Relaxed structures from a DFT study of these cases:
- the reaction O-H* + SiMe2(NMe2)2 → O-SiMe2(NMe2)* + HNMe2 (SiMe2(NMe2)2 = bis(dimethylamino)dimethylsilane) on methylated amorphous SiO2 (a model of SiOCH), with 2.8 Si-CH3 and 1.4 OH per nm²
- bis(dimethylamino)dimethylsilane adsorbed on methylated amorphous SiO2 (a model of SiOCH), with 2.8 Si-CH3 and 1.4 OH per nm²

They can include metastable forms and reference structures, such as a clean host or a free molecule. Learned potentials proposed many of the starting structures, and made any amorphous part.

A slab (C4H20O56Si29), relaxed in r2SCAN+rVV10 with the first 34 atoms held:
109
Lattice="12.0481 0 0 -0.1842 12.0409 0 0 0 32.5" pbc="T T F"
H 6.495 8.504 6
H 1.397 2.37 6.221
H 5.891 4.253 6.189
H 11.44 11.547 6.236
O 0.269 11.59 6.618
O 0.771 2.226 6.933
O 8.161 3.645 7.092
H 10.634 4.226 7.212
Si 6.606 3.958 7.436
Si 6.571 8.685 7.449
Si 0.771 0.764 7.654
O 7.192 10.182 7.744
H 2.94 4.14 7.884
Si 9.444 3.98 8.027
O 5.941 2.668 8.148
O 7.549 7.546 8.092
O 5.076 8.57 8.086
O 2.237 0.405 8.21
O 6.488 5.182 8.481
O 9.145 0.083 8.704
O 11.695 0.874 8.784
O 9.067 5.368 8.81
O 3.884 10.753 8.875
O 9.703 2.679 8.951
Si 7.654 6.183 8.968
Si 7.948 10.878 9
Si 3.326 0.06 9.346
Si 10.2 1.178 9.301
Si 4.285 9.267 9.312
O 8.806 9.659 9.647
O 2.968 8.441 9.835
O 6.863 11.426 10.101
O 5.329 9.28 10.562
O 2.308 11.819 10.685
Si 3.014 4.297 9.331
O 3.009 5.892 9.47
O 4.473 1.164 9.663
Si 5.367 2.515 9.67
O 4.383 3.745 9.991
O 1.801 3.596 10.152
O 7.306 6.466 10.515
Si 2.849 7.024 10.581
O 6.538 2.629 10.807
O 10.325 1.085 10.904
Si 9.201 9.483 11.213
O 1.408 6.793 11.293
O 11.729 3.255 11.549
O 10.679 10.032 11.477
O 4.135 7.032 11.583
Si 1.3 3.315 11.669
O 9.019 7.97 11.721
Si 7.091 11.467 11.715
Si 10.469 2.327 11.933
O 9.043 3.151 11.878
Si 4.968 8.401 11.918
Si 7.577 2.413 12.038
Si 7.674 7.092 11.952
Si 2.008 0.295 12.132
O 7.93 0.848 12.062
O 8.178 10.355 12.098
O 1.969 1.929 12.218
O 0.318 11.833 12.336
O 6.408 7.966 12.517
O 1.688 4.574 12.645
O 5.862 11.265 12.743
Si 1.159 6.121 12.756
Si 11.437 10.602 12.78
O 3.972 9.248 12.866
O 8.001 5.963 13.032
O 0.277 9.351 13.279
O 2.736 11.62 13.265
O 10.766 1.803 13.42
O 11.699 6.124 13.36
O 7.064 2.762 13.536
H 9.213 3.891 13.741
O 1.932 7.17 13.745
O 10.42 11.235 13.894
Si 3.353 10.279 13.957
Si 1.133 8.477 14.346
Si 5.962 11.249 14.41
Si 10.305 0.691 14.505
O 9.164 4.278 14.625
Si 8.499 5.772 14.574
H 7.07 9.122 14.69
H 8.277 10.398 14.744
O 8.762 1.011 14.825
O 6.213 0.732 14.926
Si 7.367 1.868 14.907
Si 11.298 6.481 14.939
O 2.257 9.505 14.88
O 4.529 10.711 14.949
O 9.707 6.809 14.954
C 7.27 10.132 15.052
H 6.228 5.463 15.427
O 0.057 7.856 15.381
C 7.096 6.054 15.723
H 6.812 7.108 15.69
H 11.428 4.168 15.768
O 11.107 0.876 15.897
H 11.99 0.514 15.978
H 0.875 5.075 16.08
C 11.832 5.134 16.07
H 7.223 10.121 16.144
C 7.234 2.771 16.494
H 6.321 3.366 16.542
H 8.091 3.408 16.691
H 7.349 5.812 16.755
H 11.506 5.341 17.091
H 7.173 2.014 17.28

A slab (C8H31NO56Si30), relaxed in r2SCAN+rVV10 with the first 34 atoms held:
126
Lattice="12.0481 0 0 -0.1842 12.0409 0 0 0 32.5" pbc="T T F"
H 6.495 8.504 6
H 1.397 2.37 6.221
H 5.891 4.253 6.189
H 11.44 11.547 6.236
O 0.269 11.59 6.618
O 0.771 2.226 6.933
O 8.161 3.645 7.092
H 10.634 4.226 7.212
Si 6.606 3.958 7.436
Si 6.571 8.685 7.449
Si 0.771 0.764 7.654
O 7.192 10.182 7.744
H 2.94 4.14 7.884
Si 9.444 3.98 8.027
O 5.941 2.668 8.148
O 7.549 7.546 8.092
O 5.076 8.57 8.086
O 2.237 0.405 8.21
O 6.488 5.182 8.481
O 9.145 0.083 8.704
O 11.695 0.874 8.784
O 9.067 5.368 8.81
O 3.884 10.753 8.875
O 9.703 2.679 8.951
Si 7.654 6.183 8.968
Si 7.948 10.878 9
Si 3.326 0.06 9.346
Si 10.2 1.178 9.301
Si 4.285 9.267 9.312
O 8.806 9.659 9.647
O 2.968 8.441 9.835
O 6.863 11.426 10.101
O 5.329 9.28 10.562
O 2.308 11.819 10.685
Si 3.015 4.297 9.33
O 3.01 5.892 9.466
O 4.472 1.164 9.662
Si 5.366 2.515 9.669
O 4.384 3.747 9.989
O 1.804 3.595 10.15
O 7.31 6.462 10.517
Si 2.849 7.022 10.578
O 6.535 2.627 10.808
O 10.326 1.089 10.903
Si 9.202 9.485 11.214
O 1.406 6.79 11.286
O 11.728 3.264 11.538
O 10.676 10.038 11.49
O 4.136 7.029 11.58
Si 1.299 3.314 11.666
O 9.023 7.97 11.718
Si 7.091 11.469 11.715
Si 10.465 2.339 11.923
O 9.037 3.16 11.863
Si 4.972 8.396 11.916
Si 7.578 2.414 12.034
Si 7.68 7.091 11.952
Si 2.005 0.291 12.133
O 7.934 0.849 12.059
O 8.17 10.349 12.097
O 1.964 1.926 12.215
O 0.317 11.828 12.348
O 6.412 7.961 12.515
O 1.69 4.574 12.642
Si 1.158 6.121 12.75
O 5.86 11.273 12.744
Si 11.425 10.61 12.803
O 3.984 9.243 12.869
O 8.011 5.967 13.038
O 0.25 9.351 13.311
O 2.743 11.61 13.255
O 10.754 1.83 13.413
O 11.697 6.116 13.355
O 7.07 2.761 13.535
H 9.211 3.882 13.75
O 1.925 7.176 13.736
O 10.392 11.254 13.891
Si 3.357 10.273 13.954
Si 1.127 8.478 14.356
Si 5.958 11.254 14.409
Si 10.317 0.716 14.503
O 9.164 4.274 14.632
Si 8.504 5.77 14.58
H 7.063 9.124 14.689
H 8.273 10.398 14.733
O 8.764 1.01 14.826
O 6.214 0.734 14.931
Si 7.372 1.868 14.906
Si 11.308 6.457 14.937
O 2.268 9.492 14.877
O 9.72 6.796 14.97
C 7.267 10.134 15.047
O 4.527 10.715 14.951
H 6.229 5.478 15.438
O 0.072 7.823 15.396
H 2.274 0.438 15.655
H 11.444 4.131 15.736
C 7.103 6.06 15.731
H 6.828 7.117 15.702
O 11.183 0.932 15.822
H 0.886 5.041 16.068
C 11.842 5.094 16.053
H 7.225 10.125 16.14
H 1.9 2.062 16.229
C 1.907 1.006 16.512
C 7.232 2.772 16.495
H 6.335 3.391 16.529
H 8.101 3.386 16.712
H 7.36 5.814 16.762
H 9.869 10.815 16.928
Si 0.195 0.493 17
H 10.611 9.217 16.994
H 11.511 5.287 17.076
N -0.087 10.82 17.155
H 2.63 0.89 17.322
H 7.133 2.013 17.275
C 10.656 10.229 17.408
H 0.965 9.043 17.521
H 1.95 10.503 17.561
C 0.976 10.093 17.829
H 11.71 2.491 18.361
C 11.677 1.41 18.519
H 10.425 10.17 18.483
H 10.648 1.145 18.775
H 0.873 10.118 18.926
H 0.257 1.18 19.384

A slab (C8H31NO56Si30), relaxed in r2SCAN+rVV10 with the first 34 atoms held:
126
Lattice="12.0481 0 0 -0.1842 12.0409 0 0 0 32.5" pbc="T T F"
H 6.495 8.504 6
H 1.397 2.37 6.221
H 5.891 4.253 6.189
H 11.44 11.547 6.236
O 0.269 11.59 6.618
O 0.771 2.226 6.933
O 8.161 3.645 7.092
H 10.634 4.226 7.212
Si 6.606 3.958 7.436
Si 6.571 8.685 7.449
Si 0.771 0.764 7.654
O 7.192 10.182 7.744
H 2.94 4.14 7.884
Si 9.444 3.98 8.027
O 5.941 2.668 8.148
O 7.549 7.546 8.092
O 5.076 8.57 8.086
O 2.237 0.405 8.21
O 6.488 5.182 8.481
O 9.145 0.083 8.704
O 11.695 0.874 8.784
O 9.067 5.368 8.81
O 3.884 10.753 8.875
O 9.703 2.679 8.951
Si 7.654 6.183 8.968
Si 7.948 10.878 9
Si 3.326 0.06 9.346
Si 10.2 1.178 9.301
Si 4.285 9.267 9.312
O 8.806 9.659 9.647
O 2.968 8.441 9.835
O 6.863 11.426 10.101
O 5.329 9.28 10.562
O 2.308 11.819 10.685
Si 3.019 4.298 9.33
O 3.015 5.893 9.468
O 4.473 1.164 9.661
Si 5.368 2.513 9.672
O 4.387 3.746 9.99
O 1.805 3.598 10.148
O 7.306 6.459 10.517
Si 2.847 7.023 10.579
O 6.532 2.618 10.82
O 10.326 1.089 10.902
Si 9.197 9.48 11.214
O 1.403 6.792 11.283
O 11.724 3.268 11.528
O 10.673 10.03 11.486
O 4.129 7.034 11.586
Si 1.295 3.316 11.661
O 9.017 7.965 11.718
Si 7.091 11.469 11.715
Si 10.465 2.34 11.919
O 9.037 3.16 11.861
Si 4.966 8.401 11.918
Si 7.583 2.406 12.041
Si 7.674 7.088 11.952
Si 2 0.295 12.13
O 7.946 0.842 12.064
O 8.164 10.343 12.098
O 1.96 1.929 12.21
O 0.311 11.831 12.328
O 6.405 7.959 12.515
O 1.684 4.574 12.639
Si 1.155 6.121 12.747
O 5.857 11.285 12.742
Si 11.428 10.609 12.79
O 3.981 9.253 12.871
O 8.004 5.966 13.041
O 0.268 9.356 13.293
O 2.729 11.617 13.26
O 10.759 1.83 13.405
O 11.697 6.127 13.356
O 7.091 2.742 13.551
O 1.931 7.172 13.732
H 9.215 3.889 13.759
O 10.403 11.247 13.889
Si 3.352 10.285 13.956
Si 1.136 8.476 14.342
Si 5.963 11.243 14.407
Si 10.357 0.716 14.506
O 9.167 4.285 14.639
Si 8.503 5.779 14.581
H 7.087 9.108 14.568
H 8.269 10.395 14.771
O 8.809 1.012 14.87
Si 7.405 1.854 14.925
Si 11.305 6.477 14.936
O 2.264 9.496 14.88
O 4.524 10.727 14.949
O 6.258 0.711 14.954
O 9.716 6.812 14.962
C 7.255 10.089 15.014
H 6.226 5.501 15.44
O 0.071 7.846 15.385
C 7.106 6.072 15.737
H 6.842 7.131 15.716
O 11.311 0.919 15.769
H 11.428 4.16 15.758
H 0.881 5.056 16.063
C 11.838 5.122 16.061
H 7.16 9.993 16.099
C 7.249 2.776 16.504
H 6.349 3.391 16.522
H 9.76 9.67 16.645
H 8.111 3.401 16.714
H 7.36 5.815 16.766
H 1.237 11.059 16.774
H 1.933 0.654 17.142
H 11.521 5.328 17.085
H 11.429 9.72 17.212
H 7.151 2.028 17.295
Si 11.55 0.491 17.357
C 1.06 11.902 17.445
C 10.401 9.941 17.494
H 8.171 11.548 17.527
N 10.259 11.334 17.882
H 10.345 2.519 18.129
H 0.033 2.77 18.072
C 11.307 2.048 18.342
H 10.137 9.284 18.332
C 8.918 11.656 18.327
H 1.327 11.59 18.456
H 9.053 0.64 18.695
H 8.62 10.993 19.148
H 11.371 1.869 19.417

A slab (C10H38N2O56Si30), relaxed in r2SCAN+rVV10 with the first 34 atoms held:
136
Lattice="12.0481 0 0 -0.1842 12.0409 0 0 0 32.5" pbc="T T F"
H 6.495 8.504 6
H 1.397 2.37 6.221
H 5.891 4.253 6.189
H 11.44 11.547 6.236
O 0.269 11.591 6.618
O 0.771 2.226 6.933
O 8.161 3.645 7.092
H 10.633 4.226 7.212
Si 6.606 3.958 7.436
Si 6.571 8.685 7.449
Si 0.771 0.764 7.654
O 7.192 10.182 7.744
H 2.94 4.14 7.884
Si 9.444 3.98 8.027
O 5.941 2.668 8.148
O 7.549 7.546 8.092
O 5.076 8.57 8.086
O 2.237 0.405 8.21
O 6.488 5.182 8.481
O 9.145 0.083 8.704
O 11.695 0.874 8.784
O 9.067 5.368 8.81
O 3.884 10.753 8.875
O 9.703 2.679 8.951
Si 7.654 6.183 8.968
Si 7.948 10.878 9.001
Si 3.326 0.06 9.347
Si 10.2 1.178 9.301
Si 4.285 9.267 9.312
O 8.806 9.659 9.647
O 2.968 8.441 9.835
O 6.863 11.426 10.101
O 5.329 9.28 10.562
O 2.308 11.819 10.685
Si 3.015 4.297 9.329
O 3.011 5.892 9.464
O 4.472 1.164 9.661
Si 5.365 2.515 9.669
O 4.384 3.747 9.989
O 1.804 3.594 10.146
O 7.309 6.461 10.518
Si 2.848 7.022 10.576
O 6.53 2.626 10.812
O 10.323 1.089 10.902
Si 9.2 9.486 11.216
O 1.404 6.789 11.281
O 11.724 3.267 11.526
O 10.671 10.04 11.502
O 4.134 7.029 11.579
Si 1.295 3.312 11.661
O 9.021 7.97 11.718
Si 7.09 11.471 11.715
Si 10.46 2.344 11.917
O 9.032 3.165 11.854
Si 4.97 8.396 11.915
Si 7.577 2.414 12.035
Si 7.679 7.091 11.952
Si 2.003 0.292 12.133
O 7.935 0.849 12.058
O 8.164 10.347 12.099
O 1.962 1.926 12.212
O 0.317 11.826 12.343
O 6.409 7.959 12.516
O 1.688 4.572 12.636
Si 1.158 6.117 12.743
O 5.86 11.278 12.746
Si 11.421 10.617 12.812
O 3.981 9.242 12.869
O 8.015 5.969 13.04
O 0.247 9.355 13.322
O 2.742 11.61 13.255
O 10.745 1.842 13.405
O 11.701 6.119 13.355
O 7.075 2.755 13.541
O 1.933 7.173 13.726
H 9.221 3.878 13.758
O 10.404 11.262 13.912
Si 3.357 10.276 13.952
Si 1.133 8.468 14.348
Si 5.962 11.253 14.41
Si 10.345 0.741 14.523
O 9.165 4.275 14.637
Si 8.509 5.771 14.58
H 7.084 9.125 14.671
H 8.278 10.415 14.744
O 8.774 1.003 14.833
O 6.221 0.73 14.944
Si 7.385 1.86 14.91
Si 11.315 6.451 14.94
O 2.266 9.491 14.879
O 4.53 10.71 14.95
O 9.727 6.795 14.973
C 7.273 10.132 15.045
H 6.234 5.482 15.432
O 0.086 7.816 15.399
H 11.464 4.117 15.72
C 7.107 6.063 15.73
H 6.833 7.119 15.701
H 2.172 0.222 15.815
O 11.271 1.021 15.786
C 11.851 5.082 16.048
H 0.894 5.035 16.068
H 7.218 10.109 16.137
H 3.444 1.211 16.546
C 7.242 2.77 16.498
H 6.339 3.378 16.536
H 11.381 0.414 16.599
H 1.747 1.736 16.607
H 10.915 9.98 16.587
C 2.408 0.872 16.668
H 8.106 3.395 16.705
H 7.359 5.813 16.761
H 0.585 10.221 16.935
H 11.512 5.26 17.071
H 7.16 2.013 17.283
C 11.635 10.23 17.373
H 2.958 10.387 17.351
H 9.262 11.399 17.676
N 2.251 0.186 17.942
N 11.346 11.557 17.918
H 11.951 2.489 18.044
H 11.583 9.439 18.134
C 3.041 11.167 18.12
H 4.056 11.575 18.052
C 9.992 11.625 18.462
Si 0.79 0.307 18.822
H 9.967 0.588 18.831
C 0.264 2.087 18.993
H 2.929 10.7 19.099
H 1.109 2.695 19.322
H 9.835 10.909 19.281
H 11.516 2.205 19.731
H 0.952 10.445 20.401
C 0.802 11.524 20.485
H 1.646 11.937 21.042
H -0.097 11.681 21.085
